Relaxed crystal structures

Mg6CdZnO8 (P4/mmm), relaxed in r2SCAN:
{"group": "P4/mmm", "cell": {"a": 4.32, "c": 8.57}, "sites": [["Mg", "1a", 0, 0, 0], ["Mg", "1b", 0, 0, 0.5], ["Mg", "4i", 0, 0.5, 0.2565], ["Cd", "1c", 0.5, 0.5, 0], ["Zn", "1d", 0.5, 0.5, 0.5], ["O", "2e", 0, 0.5, 0.5], ["O", "2f", 0, 0.5, 0], ["O", "2g", 0, 0, 0.25], ["O", "2h", 0.5, 0.5, 0.2651]]}

MgCd7O8 (P3m1), relaxed in r2SCAN:
{"group": "P3m1", "cell": {"a": 7.184, "c": 5.597}, "sites": [["Mg", "1a", 0, 0, 0], ["Cd", "1b", "1/3", "2/3", 0.4919], ["Cd", "3d", 0.5026, 0.4974, 0.9916], ["Cd", "3d", 0.8376, 0.1624, 0.498], ["O", "1a", 0, 0, 0.3512], ["O", "1b", "1/3", "2/3", 0.8873], ["O", "3d", 0.5019, 0.4981, 0.3877], ["O", "3d", 0.8464, 0.1536, 0.8947]]}
